Relaxed point defects in Cu2Al3Ga3TeS9 (P1)

Each is one defect in a periodic cell, named by the atoms that it adds and removes. Nearby atoms may have rearranged, and its site needn't be the most stable one. Unless it was free, the lattice is the bulk crystal's, which may come from another functional.

One S vacancy (Al9Cu6Ga9S26Te3, charge +2), loosely relaxed in r2SCAN:
53
Lattice="0.1692 -8.6676 -4.9076 -0.0619 2.2214 -9.8316 11.8604 -0.0092 0.0013" pbc="T T T"
S 4.4 -5.237 -13.864
S 7.671 -6.476 -13.174
Ga 2.604 -4.321 -12.741
S 3.031 -2.059 -12.243
Ga 9.411 -6.429 -11.746
S 6.465 -3.23 -11.549
Al 1.246 -0.947 -11.322
S 10.05 -4.356 -11.142
S 1.899 -5.377 -10.872
Al 4.799 -2.042 -10.661
S 5.4 0.101 -10.39
S 5.449 -6.425 -10.32
Cu 8.282 -3.334 -10.167
S 8.829 -7.551 -9.734
S 8.754 -1.095 -9.617
Cu 3.664 -5.335 -9.412
Cu 3.653 1.166 -9.377
Te 0.491 -2.411 -9.304
S 4.255 -3.202 -8.822
Al 6.999 -6.433 -8.724
Al 6.849 0.078 -8.707
Ga 10.616 -7.583 -8.229
S 7.587 -4.324 -8.241
Ga 10.502 -1.142 -8.011
S 11.082 1.089 -7.798
S 11.133 -5.387 -7.749
Ga 2.574 -2.204 -7.744
S 2.958 -6.448 -7.473
S 2.974 0.111 -7.373
S 6.423 -7.597 -6.887
S 6.299 -1.106 -6.893
Ga 9.241 -4.327 -6.761
Al 1.203 -5.28 -6.505
Al 1.151 1.229 -6.511
S 9.921 -2.242 -6.131
Al 4.737 -6.368 -6.049
S 1.858 -3.266 -5.866
Cu 8.216 -0.849 -5.824
Al 4.754 0.116 -5.791
Cu 8.017 -7.481 -5.25
S 5.446 -4.384 -5.34
S 8.739 -5.35 -4.673
Te 0.562 -6.741 -4.462
Te 0.43 -0.273 -4.491
Cu 3.663 -3.263 -4.441
S 4.247 -1.091 -3.966
Al 6.447 -5.729 -3.873
Ga 10.527 -5.477 -3.21
Ga 2.511 -0.126 -2.928
S 11.22 -3.224 -2.794
Ga 9.861 -2.084 -1.378
S 9.648 0.075 -1.431
S 1.856 -1.084 -0.967

One S vacancy (Al9Cu6Ga9S26Te3, charge -2), loosely relaxed in r2SCAN:
53
Lattice="0.1692 -8.6676 -4.9076 -0.0619 2.2214 -9.8316 11.8604 -0.0092 0.0013" pbc="T T T"
S 4.272 -5.473 -13.825
S 7.656 -6.504 -13.217
Ga 2.604 -4.37 -12.772
S 2.903 -2.149 -12.245
Ga 9.375 -6.368 -11.788
S 6.419 -3.23 -11.72
S 10.001 -4.292 -11.258
S 1.878 -5.47 -10.862
Al 4.717 -2.099 -10.779
S 5.267 0.02 -10.269
S 5.441 -6.466 -10.249
Cu 8.196 -3.274 -10.242
S 8.836 -7.541 -9.746
S 8.67 -1.05 -9.665
Cu 3.397 1.064 -9.461
Te 0.372 -2.365 -9.424
Cu 3.614 -5.414 -9.35
S 4.214 -3.247 -8.886
Al 7.038 -6.469 -8.675
Al 6.87 0.026 -8.695
S 7.691 -4.366 -8.272
Ga 10.558 -7.532 -8.164
Ga 10.371 -1.15 -8.139
Ga 2.485 -2.232 -7.885
S 11.247 -5.358 -7.803
S 11.043 1.056 -7.771
S 3.107 -6.489 -7.331
S 2.923 0.045 -7.348
S 6.512 -7.585 -6.806
S 6.363 -1.07 -6.788
Ga 9.351 -4.321 -6.749
Al 1.27 -5.38 -6.471
Al 1.087 1.155 -6.501
S 9.91 -2.193 -6.218
S 1.889 -3.312 -5.952
Al 4.745 0.073 -5.768
Al 4.937 -6.424 -5.74
Cu 8.213 -7.469 -5.265
S 5.509 -4.313 -5.277
Cu 8.1 -1.135 -5.237
S 8.98 -5.35 -4.691
Te 0.61 -6.918 -4.506
Cu 3.639 -3.334 -4.374
Te 0.391 -0.27 -4.43
S 4.182 -1.114 -3.951
Al 7.145 -4.28 -3.696
S 7.837 -2.203 -3.226
Ga 11.037 -5.158 -3.113
Ga 2.482 -0.131 -2.854
Ga 9.777 -2.111 -1.86
Al 0.312 -3.121 -1.815
S 9.808 0.175 -1.367
S 1.704 -1.357 -1.138

One S vacancy (Al9Cu6Ga9S26Te3, charge +1, atomic moments summing to 0.7 μB), loosely relaxed in r2SCAN:
53
Lattice="0.1692 -8.6676 -4.9076 -0.0619 2.2214 -9.8316 11.8604 -0.0092 0.0013" pbc="T T T"
S 4.381 -5.26 -13.874
S 7.654 -6.474 -13.189
Ga 2.581 -4.33 -12.768
S 3.02 -2.082 -12.238
Ga 9.39 -6.386 -11.757
S 6.467 -3.238 -11.555
Al 1.177 -0.985 -11.382
S 10.042 -4.323 -11.164
S 1.887 -5.376 -10.885
Ga 10.397 0.316 -10.826
Al 4.793 -2.063 -10.674
S 5.39 0.073 -10.376
S 5.434 -6.431 -10.307
Cu 8.287 -3.287 -10.158
S 8.825 -7.523 -9.754
S 8.763 -1.067 -9.603
Cu 3.645 -5.338 -9.414
Cu 3.644 1.142 -9.376
Te 0.464 -2.406 -9.297
S 4.235 -3.208 -8.827
Al 7.002 -6.438 -8.723
Al 6.901 0.045 -8.733
Ga 10.584 -7.545 -8.193
S 7.598 -4.332 -8.243
Ga 10.418 -1.172 -7.991
S 11.136 -5.34 -7.773
Ga 2.54 -2.205 -7.768
S 11.047 1.073 -7.758
S 2.942 -6.454 -7.475
S 2.953 0.111 -7.367
S 6.401 -7.603 -6.893
S 6.296 -1.096 -6.893
Ga 9.236 -4.326 -6.738
Al 1.182 -5.282 -6.503
Al 1.126 1.228 -6.503
Al 4.722 -6.38 -6.051
S 9.908 -2.251 -6.083
S 1.861 -3.271 -5.876
Cu 8.202 -0.848 -5.798
Al 4.746 0.113 -5.804
Cu 8.009 -7.44 -5.259
S 5.441 -4.411 -5.326
S 8.741 -5.331 -4.663
Te 0.562 -6.808 -4.499
Te 0.395 -0.244 -4.48
Cu 3.653 -3.289 -4.434
S 4.24 -1.104 -3.986
Al 6.462 -5.781 -3.88
Ga 10.572 -5.439 -3.232
Ga 2.503 -0.135 -2.957
S 11.277 -3.269 -2.911
S 9.522 0.094 -1.528
S 1.891 -1.132 -1.011

One S vacancy (Al9Cu6Ga9S26Te3, charge -1, atomic moments summing to 0.6 μB), loosely relaxed in r2SCAN:
53
Lattice="0.1692 -8.6676 -4.9076 -0.0619 2.2214 -9.8316 11.8604 -0.0092 0.0013" pbc="T T T"
S 4.251 -5.447 -13.804
S 7.668 -6.491 -13.198
Ga 2.562 -4.395 -12.751
S 2.861 -2.115 -12.263
Ga 9.388 -6.358 -11.768
S 6.367 -3.217 -11.725
Al 0.702 -1.076 -11.634
S 9.979 -4.257 -11.226
S 1.859 -5.457 -10.838
Al 4.717 -2.057 -10.738
Cu 8.15 -3.265 -10.251
S 5.266 0.061 -10.279
S 5.443 -6.462 -10.246
S 8.838 -7.545 -9.737
S 8.679 -1.044 -9.693
Te 0.397 -2.394 -9.386
Cu 3.399 1.087 -9.429
Cu 3.62 -5.412 -9.349
S 4.201 -3.237 -8.886
Al 7.034 -6.468 -8.668
Al 6.871 0.047 -8.702
S 7.666 -4.357 -8.27
Ga 10.572 -7.572 -8.169
Ga 10.384 -1.115 -8.164
S 11.228 -5.391 -7.797
Ga 2.495 -2.223 -7.849
S 11.051 1.082 -7.776
S 3.099 -6.485 -7.325
S 2.928 0.053 -7.334
S 6.54 -7.576 -6.781
Ga 9.345 -4.309 -6.776
S 6.363 -1.071 -6.81
Al 1.26 -5.368 -6.478
Al 1.09 1.16 -6.492
S 9.924 -2.185 -6.251
S 1.863 -3.303 -5.935
Al 4.757 0.078 -5.766
Al 4.923 -6.427 -5.745
Cu 8.295 -7.55 -5.277
S 5.467 -4.308 -5.297
Cu 8.105 -1.141 -5.281
S 8.96 -5.364 -4.703
Te 0.555 -6.835 -4.466
Cu 3.621 -3.288 -4.4
Te 0.41 -0.29 -4.437
S 4.2 -1.101 -3.934
Al 7.088 -4.304 -3.723
S 7.799 -2.222 -3.287
Ga 10.899 -5.125 -3.105
Ga 2.488 -0.122 -2.855
Ga 9.705 -2.211 -1.937
S 9.875 0.053 -1.378
S 1.691 -1.307 -1.095

One S vacancy (Al9Cu6Ga9S26Te3, charge -3, atomic moments summing to 0.5 μB), loosely relaxed in r2SCAN:
53
Lattice="0.1692 -8.6676 -4.9076 -0.0619 2.2214 -9.8316 11.8604 -0.0092 0.0013" pbc="T T T"
S 4.294 -5.426 -13.788
S 7.659 -6.539 -13.198
Ga 2.592 -4.337 -12.77
S 2.969 -2.133 -12.243
Ga 9.362 -6.411 -11.741
S 6.454 -3.234 -11.734
S 10.001 -4.37 -11.216
S 1.892 -5.463 -10.86
Al 4.759 -2.11 -10.791
S 5.443 -6.482 -10.251
Cu 8.217 -3.309 -10.245
S 5.293 0.007 -10.247
S 8.671 -1.086 -9.64
Te 0.407 -2.295 -9.543
Cu 3.629 -5.407 -9.353
Cu 3.467 1.092 -9.392
S 4.23 -3.24 -8.894
Al 7.031 -6.504 -8.668
Al 6.891 -0.005 -8.677
S 7.661 -4.394 -8.282
Ga 10.415 -1.169 -8.169
Ga 10.557 -7.559 -8.134
Ga 2.462 -2.235 -7.944
S 11.235 -5.367 -7.81
S 11.045 1.043 -7.75
S 3.101 -6.447 -7.324
S 2.923 0.04 -7.333
S 6.462 -7.607 -6.807
Ga 9.323 -4.348 -6.765
S 6.349 -1.089 -6.775
Al 1.244 -5.364 -6.451
Al 1.088 1.159 -6.48
S 9.926 -2.224 -6.251
S 1.864 -3.281 -5.991
Al 4.728 0.06 -5.763
Al 4.918 -6.412 -5.734
Cu 8.184 -7.527 -5.281
S 5.482 -4.3 -5.298
Cu 8.11 -1.181 -5.265
S 8.65 1.064 -4.8
S 8.907 -5.389 -4.741
Te 0.572 -6.834 -4.466
Cu 3.603 -3.309 -4.407
Te 0.416 -0.273 -4.404
S 4.162 -1.103 -3.941
Al 7.13 -4.286 -3.73
S 7.811 -2.217 -3.251
Ga 10.898 -5.031 -3.028
Ga 2.494 -0.094 -2.799
Al 0.441 -2.947 -1.998
Ga 9.804 -2.204 -1.92
S 9.787 0.132 -1.359
S 1.774 -1.226 -1.028

One Te vacancy (Al9Cu6Ga9S27Te2, charge +2), loosely relaxed in r2SCAN:
53
Lattice="0.1692 -8.6676 -4.9076 -0.0619 2.2214 -9.8316 11.8604 -0.0092 0.0013" pbc="T T T"
S 4.177 -5.459 -13.887
S 7.646 -6.489 -13.173
Ga 9.964 -3.021 -12.782
Ga 3.114 -4.396 -12.325
S 3.027 -2.088 -12.25
Ga 9.362 -6.521 -11.76
S 6.377 -3.255 -11.739
Al 1.138 -1.018 -11.381
S 10.137 -4.451 -11.155
S 1.787 -5.389 -10.844
Al 4.844 -2.01 -10.653
Cu 8.285 -3.304 -10.388
S 5.35 0.106 -10.291
S 5.387 -6.42 -10.229
S 8.695 -1.059 -9.718
Cu 3.467 1.012 -9.412
Cu 3.541 -5.364 -9.279
Te 0.486 -2.42 -9.318
S 4.239 -3.213 -8.844
Al 7.021 -6.448 -8.685
Al 6.871 0.05 -8.65
S 7.686 -4.324 -8.355
Ga 10.57 -7.68 -8.188
Ga 10.443 -1.082 -8.18
Ga 2.581 -2.142 -7.762
S 11.08 1.128 -7.849
S 11.18 -5.509 -7.641
S 3.089 -6.553 -7.303
S 2.972 0.107 -7.324
Al 1.435 -5.094 -7.092
S 6.511 -7.596 -6.827
Ga 9.314 -4.237 -6.819
S 6.337 -1.093 -6.804
Al 1.102 1.176 -6.529
S 9.939 -2.159 -6.265
S 1.852 -3.306 -5.92
Al 4.943 -6.407 -5.783
Al 4.774 0.095 -5.736
S 5.419 -4.282 -5.405
Cu 8.243 -7.713 -5.333
Cu 8.101 -1.153 -5.336
S 8.744 -5.47 -4.791
S 8.645 1.064 -4.807
Cu 3.633 -3.255 -4.454
Te 0.427 -0.287 -4.495
S 4.214 -1.117 -3.923
Al 6.929 -4.304 -3.772
S 7.608 -2.207 -3.357
S 11.144 -3.29 -2.872
Ga 2.472 -0.179 -2.895
Ga 9.276 -2.078 -1.872
S 9.946 -0.004 -1.323
S 1.731 -1.162 -0.993

One Te vacancy (Al9Cu6Ga9S27Te2, charge -2), relaxed in r2SCAN:
53
Lattice="0.1692 -8.6676 -4.9076 -0.0619 2.2214 -9.8316 11.8604 -0.0092 0.0013" pbc="T T T"
S 4.392 -5.4 -13.796
Ga 2.41 -4.33 -13.341
S 7.695 -6.535 -13.214
S 2.952 -2.06 -12.186
Ga 9.448 -6.385 -11.814
S 6.381 -3.213 -11.712
S 10.077 -4.269 -11.515
Al 1.162 -0.917 -11.352
S 1.889 -5.339 -11.192
Al 4.719 -2.112 -10.658
Cu 8.291 -3.302 -10.428
S 5.368 -6.445 -10.255
S 5.297 0.008 -10.226
S 8.888 -7.526 -9.74
S 8.704 -1.071 -9.721
Cu 3.48 -5.397 -9.42
Te 0.459 -2.481 -9.345
Cu 3.517 1.127 -9.315
S 4.177 -3.292 -8.794
Al 7.031 -6.443 -8.746
Al 6.886 0.014 -8.665
S 7.777 -4.354 -8.421
Ga 10.458 -1.123 -8.187
Ga 10.619 -7.549 -8.129
S 11.1 1.082 -7.846
Ga 2.449 -2.39 -7.654
S 11.323 -5.496 -7.403
S 2.919 -0.027 -7.307
S 2.949 -6.407 -7.198
S 6.515 -7.552 -6.883
Ga 9.345 -4.347 -6.805
S 6.36 -1.071 -6.771
Al 1.139 1.245 -6.542
S 9.903 -2.189 -6.291
Al 4.879 -6.445 -5.816
Al 4.721 0.081 -5.752
S 1.745 -3.347 -5.706
Al 1.111 -5.556 -5.543
Cu 8.237 -7.63 -5.344
S 5.366 -4.295 -5.336
Cu 8.136 -1.099 -5.299
S 8.716 -5.397 -4.828
Te 0.459 -0.168 -4.456
Cu 3.589 -3.212 -4.352
S 4.186 -1.042 -3.886
Ga 10.914 -5.542 -3.763
Al 6.96 -4.315 -3.76
S 7.628 -2.197 -3.34
S 11.205 -3.239 -2.796
Ga 2.503 0.013 -2.81
Ga 9.373 -2.147 -1.915
S 9.902 -0.008 -1.348
S 1.775 -1.065 -0.924

One Te vacancy (Al9Cu6Ga9S27Te2, charge +1, atomic moments summing to 0.6 μB), loosely relaxed in r2SCAN:
53
Lattice="0.1692 -8.6676 -4.9076 -0.0619 2.2214 -9.8316 11.8604 -0.0092 0.0013" pbc="T T T"
S 4.17 -5.481 -13.959
S 7.672 -6.477 -13.169
Ga 9.591 -2.892 -12.548
Ga 3.551 -4.379 -12.177
S 3.018 -2.054 -12.246
Ga 9.399 -6.507 -11.753
S 6.224 -3.316 -11.74
Al 1.108 -1.021 -11.417
S 10.201 -4.517 -11.117
S 1.911 -5.33 -10.895
Al 4.766 -1.961 -10.65
Cu 8.238 -3.347 -10.438
S 5.369 0.12 -10.283
S 5.354 -6.414 -10.205
S 8.684 -1.059 -9.713
Cu 3.462 0.992 -9.421
Te 0.48 -2.425 -9.326
Cu 3.501 -5.358 -9.176
S 4.22 -3.182 -8.823
Al 7.036 -6.452 -8.702
Al 6.891 0.068 -8.644
S 7.662 -4.324 -8.378
Ga 10.561 -7.675 -8.192
Ga 10.44 -1.091 -8.179
Ga 2.546 -2.121 -7.751
S 11.107 1.112 -7.838
S 11.192 -5.511 -7.688
S 3.082 -6.575 -7.263
S 2.97 0.119 -7.326
Al 1.461 -5.052 -7.218
S 6.515 -7.61 -6.862
Ga 9.303 -4.281 -6.838
S 6.328 -1.069 -6.801
Al 1.134 1.251 -6.521
S 9.917 -2.185 -6.285
S 1.845 -3.318 -5.933
Al 4.975 -6.416 -5.789
Al 4.754 0.101 -5.736
S 5.433 -4.295 -5.372
Cu 8.243 -7.701 -5.35
Cu 8.086 -1.185 -5.321
S 8.772 -5.482 -4.867
S 8.639 1.04 -4.821
Cu 3.623 -3.269 -4.461
Te 0.423 -0.26 -4.519
S 4.198 -1.121 -3.934
Al 7.007 -4.363 -3.778
S 7.6 -2.229 -3.345
S 11.139 -3.303 -2.876
Ga 2.457 -0.184 -2.895
Ga 9.328 -2.1 -1.904
S 9.939 -0.009 -1.334
S 1.727 -1.173 -0.993

One Te vacancy (Al9Cu6Ga9S27Te2, charge -1, atomic moments summing to 0.7 μB), relaxed in r2SCAN:
53
Lattice="0.1692 -8.6676 -4.9076 -0.0619 2.2214 -9.8316 11.8604 -0.0092 0.0013" pbc="T T T"
S 4.259 -5.377 -13.813
S 7.67 -6.524 -13.212
Ga 2.35 -4.275 -13.205
S 2.956 -2.07 -12.209
Ga 9.422 -6.418 -11.811
S 6.387 -3.237 -11.718
S 10.078 -4.302 -11.459
Al 1.161 -0.929 -11.356
S 1.837 -5.332 -11.146
Al 4.74 -2.117 -10.661
Cu 8.281 -3.315 -10.413
S 5.363 -6.444 -10.244
S 5.296 0.014 -10.248
S 8.876 -7.532 -9.729
S 8.704 -1.076 -9.731
Cu 3.488 -5.384 -9.424
Te 0.457 -2.467 -9.345
Cu 3.519 1.123 -9.343
S 4.192 -3.289 -8.801
Al 7.024 -6.447 -8.728
Al 6.879 0.019 -8.673
S 7.784 -4.358 -8.404
Ga 10.451 -1.115 -8.189
Ga 10.613 -7.566 -8.13
S 11.089 1.092 -7.86
Ga 2.473 -2.354 -7.68
S 11.327 -5.501 -7.39
S 2.922 -0.006 -7.316
S 2.956 -6.414 -7.206
S 6.513 -7.559 -6.857
Ga 9.36 -4.316 -6.8
S 6.359 -1.067 -6.78
Al 1.123 1.239 -6.556
S 9.916 -2.172 -6.282
Al 4.882 -6.431 -5.812
Al 4.726 0.082 -5.752
Al 1.193 -5.522 -5.71
S 1.787 -3.327 -5.726
Cu 8.246 -7.634 -5.343
S 5.404 -4.296 -5.34
Cu 8.133 -1.097 -5.308
S 8.775 -5.413 -4.821
Te 0.456 -0.169 -4.467
Cu 3.626 -3.216 -4.369
S 4.199 -1.044 -3.882
Al 6.986 -4.328 -3.751
Ga 10.886 -5.54 -3.637
S 7.627 -2.205 -3.352
S 11.217 -3.263 -2.831
Ga 2.495 -0.018 -2.822
Ga 9.357 -2.159 -1.923
S 9.907 -0.028 -1.349
S 1.757 -1.076 -0.932

One Ga vacancy (Al9Cu6Ga8S27Te3, charge -3), loosely relaxed in r2SCAN:
53
Lattice="0.1692 -8.6676 -4.9076 -0.0619 2.2214 -9.8316 11.8604 -0.0092 0.0013" pbc="T T T"
S 4.287 -5.343 -13.75
S 7.704 -6.54 -13.204
Ga 2.468 -4.358 -12.833
S 2.983 -2.051 -12.225
Ga 9.382 -6.33 -11.692
S 6.42 -3.212 -11.732
Al 1.101 -0.89 -11.446
S 10.041 -4.358 -11.226
S 1.933 -5.434 -10.861
Al 4.805 -2.057 -10.729
S 5.461 -6.471 -10.268
Cu 8.243 -3.371 -10.296
S 5.327 0.061 -10.242
S 8.709 -1.09 -9.734
Te 0.461 -2.411 -9.405
Cu 3.661 -5.405 -9.347
Cu 3.539 1.162 -9.332
S 4.253 -3.231 -8.88
Al 7.033 -6.495 -8.666
Al 6.938 0.023 -8.687
S 7.627 -4.381 -8.299
Ga 10.433 -1.121 -8.184
Ga 10.557 -7.594 -8.141
S 11.202 -5.42 -7.766
Ga 2.52 -2.243 -7.842
S 11.073 1.065 -7.782
S 3.072 -6.428 -7.319
S 2.943 0.063 -7.338
S 6.445 -7.618 -6.818
S 6.358 -1.088 -6.812
Ga 9.258 -4.372 -6.749
Al 1.1 1.21 -6.505
Al 1.196 -5.392 -6.365
S 9.91 -2.22 -6.302
S 1.861 -3.289 -5.951
Al 4.892 -6.414 -5.763
Al 4.752 0.081 -5.788
Cu 8.219 -7.584 -5.327
S 5.416 -4.298 -5.324
Cu 8.119 -1.175 -5.31
S 8.843 -5.428 -4.798
S 8.644 1.044 -4.778
Te 0.424 -0.236 -4.455
Cu 3.589 -3.255 -4.427
Te 0.381 -6.51 -4.284
S 4.177 -1.077 -3.952
Al 7.101 -4.378 -3.807
S 7.621 -2.23 -3.338
Ga 2.493 -0.041 -2.865
S 11.208 -3.249 -2.848
Ga 9.445 -2.173 -1.986
S 9.852 -0.018 -1.357
S 1.834 -1.084 -0.967

One Ga vacancy (Al9Cu6Ga8S27Te3, charge -2, atomic moments summing to 0.7 μB), loosely relaxed in r2SCAN:
53
Lattice="0.1692 -8.6676 -4.9076 -0.0619 2.2214 -9.8316 11.8604 -0.0092 0.0013" pbc="T T T"
S 4.246 -5.329 -13.747
S 7.703 -6.529 -13.214
Ga 2.458 -4.345 -12.77
S 2.975 -2.05 -12.222
S 6.413 -3.21 -11.756
Ga 9.389 -6.405 -11.719
Al 1.098 -0.87 -11.438
S 10.086 -4.398 -11.217
S 1.919 -5.443 -10.822
Al 4.796 -2.055 -10.722
Cu 8.28 -3.428 -10.381
S 5.435 -6.462 -10.268
S 5.324 0.067 -10.255
S 8.719 -1.083 -9.748
Te 0.488 -2.393 -9.394
Cu 3.649 -5.413 -9.301
Cu 3.546 1.164 -9.332
S 4.259 -3.233 -8.871
Al 7.017 -6.502 -8.688
Al 6.927 0.027 -8.695
S 7.675 -4.38 -8.369
Ga 10.442 -1.13 -8.193
Ga 10.566 -7.603 -8.145
S 11.206 -5.421 -7.763
Ga 2.536 -2.247 -7.814
S 11.077 1.06 -7.784
S 3.025 -6.424 -7.276
S 2.948 0.059 -7.337
S 6.444 -7.584 -6.815
Ga 9.286 -4.356 -6.768
S 6.36 -1.081 -6.818
Al 1.109 1.197 -6.49
Al 1.158 -5.354 -6.327
S 9.913 -2.213 -6.307
S 1.854 -3.272 -5.912
Al 4.87 -6.397 -5.757
Al 4.75 0.079 -5.784
Cu 8.227 -7.585 -5.334
S 5.414 -4.279 -5.348
Cu 8.122 -1.173 -5.319
S 8.838 -5.422 -4.832
S 8.651 1.049 -4.795
Cu 3.605 -3.244 -4.411
Te 0.425 -0.248 -4.447
Te 0.343 -6.573 -4.24
S 4.187 -1.064 -3.935
Al 7.096 -4.357 -3.837
S 7.624 -2.22 -3.346
S 11.218 -3.274 -2.857
Ga 2.491 -0.04 -2.857
Ga 9.454 -2.176 -2.009
S 9.85 -0.024 -1.367
S 1.825 -1.067 -0.951

One Al vacancy (Al8Cu6Ga9S27Te3, charge -3), loosely relaxed in r2SCAN:
53
Lattice="0.1692 -8.6676 -4.9076 -0.0619 2.2214 -9.8316 11.8604 -0.0092 0.0013" pbc="T T T"
S 4.324 -5.352 -13.753
S 7.681 -6.539 -13.193
Ga 2.653 -4.269 -12.689
S 2.988 -2.093 -12.199
Ga 9.398 -6.449 -11.75
S 6.432 -3.219 -11.712
S 9.982 -4.347 -11.222
S 1.896 -5.419 -10.836
Al 4.727 -2.08 -10.745
S 5.448 -6.46 -10.262
Cu 8.2 -3.281 -10.249
S 5.304 0.041 -10.241
S 8.699 -1.065 -9.684
Te 0.551 -2.149 -9.573
Cu 3.481 1.178 -9.388
Cu 3.653 -5.353 -9.347
S 4.256 -3.205 -8.834
Al 7.019 -6.497 -8.681
Al 6.881 0.002 -8.684
S 7.674 -4.388 -8.294
Ga 10.615 -7.641 -8.174
Ga 10.547 -1.197 -8.217
Ga 2.422 -2.256 -7.886
S 11.215 -5.425 -7.77
S 11.06 1.062 -7.728
S 3.096 -6.41 -7.335
S 2.961 0.071 -7.329
S 6.463 -7.602 -6.819
Ga 9.353 -4.313 -6.804
S 6.346 -1.074 -6.792
Al 1.269 -5.323 -6.454
Al 1.143 1.192 -6.478
S 9.915 -2.199 -6.277
S 1.867 -3.275 -5.905
Al 4.867 -6.415 -5.768
Al 4.712 0.076 -5.762
S 5.427 -4.295 -5.38
Cu 8.224 -7.678 -5.338
Cu 8.107 -1.161 -5.316
S 8.773 -5.461 -4.807
S 8.666 1.074 -4.801
Te 0.572 -6.773 -4.429
Cu 3.618 -3.295 -4.357
Te 0.481 -0.254 -4.426
S 4.17 -1.084 -3.939
Al 6.965 -4.338 -3.767
S 7.522 -2.209 -3.36
Ga 10.571 -5.365 -3.261
S 11.102 -3.271 -2.803
Ga 2.514 -0.137 -2.695
Ga 9.311 -2.237 -1.988
S 9.83 -0.071 -1.409
S 1.778 -1.104 -0.936

One Al vacancy (Al8Cu6Ga9S27Te3, charge -2, atomic moments summing to 0.7 μB), loosely relaxed in r2SCAN:
53
Lattice="0.1692 -8.6676 -4.9076 -0.0619 2.2214 -9.8316 11.8604 -0.0092 0.0013" pbc="T T T"
S 4.344 -5.358 -13.724
S 7.683 -6.531 -13.18
Ga 2.639 -4.28 -12.67
S 3.015 -2.103 -12.211
Ga 9.395 -6.444 -11.733
S 6.448 -3.229 -11.721
S 9.993 -4.342 -11.203
S 1.885 -5.412 -10.81
Al 4.752 -2.106 -10.745
S 5.44 -6.473 -10.241
Cu 8.204 -3.28 -10.241
S 5.31 0.031 -10.23
Te 0.606 -1.994 -9.672
S 8.688 -1.057 -9.701
Cu 3.505 1.228 -9.438
Cu 3.642 -5.378 -9.316
S 4.261 -3.226 -8.835
Al 7.021 -6.503 -8.669
Al 6.889 0.007 -8.657
S 7.664 -4.388 -8.293
Ga 10.538 -1.15 -8.253
Ga 10.598 -7.634 -8.169
Ga 2.446 -2.237 -7.91
S 11.222 -5.418 -7.788
S 11.076 1.084 -7.707
S 3.079 -6.476 -7.317
S 2.968 0.076 -7.304
S 6.471 -7.63 -6.815
Ga 9.354 -4.31 -6.823
S 6.341 -1.089 -6.78
Al 1.261 -5.33 -6.468
Al 1.146 1.191 -6.441
S 9.945 -2.193 -6.325
S 1.845 -3.27 -5.957
Al 4.884 -6.44 -5.77
Al 4.721 0.062 -5.732
S 5.41 -4.317 -5.383
Cu 8.229 -7.687 -5.332
Cu 8.133 -1.172 -5.341
S 8.772 -5.462 -4.824
S 8.667 1.071 -4.798
Te 0.569 -6.731 -4.413
Cu 3.591 -3.307 -4.388
Te 0.454 -0.29 -4.413
S 4.164 -1.119 -3.908
Al 6.966 -4.34 -3.78
S 7.513 -2.204 -3.389
Ga 10.525 -5.364 -3.246
S 11.086 -3.266 -2.826
Ga 2.487 -0.17 -2.725
Ga 9.289 -2.226 -2.006
S 9.837 -0.075 -1.404
S 1.754 -1.07 -0.821

One interstitial S atom (Al9Cu6Ga9S28Te3, charge -2), relaxed in r2SCAN:
55
Lattice="0.1692 -8.6676 -4.9076 -0.0619 2.2214 -9.8316 11.8604 -0.0092 0.0013" pbc="T T T"
S 4.116 -5.511 -14.028
S 7.648 -6.455 -13.192
Ga 3.518 -4.182 -12.371
S 8.6 -3.501 -12.109
Ga 9.411 -6.618 -11.81
S 5.67 -3.419 -11.718
Al 1.018 -0.895 -11.439
Al 0.636 -6.678 -11.275
S 10.847 -5.227 -10.9
S 2.315 -5.282 -10.833
Al 4.55 -1.893 -10.56
S 5.453 -6.523 -10.274
S 5.327 0.147 -10.277
Cu 8.166 -3.121 -10.011
S 8.656 -0.965 -9.686
Te 0.479 -2.478 -9.436
Cu 3.382 0.929 -9.345
Cu 3.828 -5.352 -9.144
Al 7.058 -6.611 -8.761
S 4.2 -3.124 -8.72
Al 6.85 0.095 -8.641
S 7.625 -4.456 -8.4
Ga 10.569 -7.669 -8.188
Ga 10.483 -1.181 -8.228
S 11.036 0.984 -8.03
S 11.287 -5.493 -7.744
Ga 2.469 -2.135 -7.7
S 3.052 -6.444 -7.318
S 2.835 0.088 -7.289
Ga 9.381 -4.333 -7.03
S 6.485 -7.667 -6.881
S 6.331 -1.088 -6.827
S 9.885 -2.245 -6.36
Al 1.221 -5.405 -6.317
Al 4.909 -6.462 -5.858
S 1.791 -3.303 -5.871
Al 4.646 0.052 -5.859
Cu 8.24 -7.702 -5.395
S 5.468 -4.412 -5.251
Cu 8.047 -1.318 -5.312
S 8.802 -5.443 -5.186
S 8.63 0.878 -4.809
Te 0.449 -0.037 -4.652
Cu 3.64 -3.258 -4.495
Te 0.652 -6.661 -4.165
S 4.172 -1.076 -3.969
Al 7.114 -4.648 -3.629
Ga 10.458 -5.315 -3.527
S 7.509 -2.408 -3.362
S 11.135 -3.121 -2.979
Ga 2.446 -0.055 -2.957
S 2.962 -4.095 -2.405
Ga 9.242 -2.173 -1.98
S 9.877 -0.093 -1.391
S 1.707 -1.069 -1.045
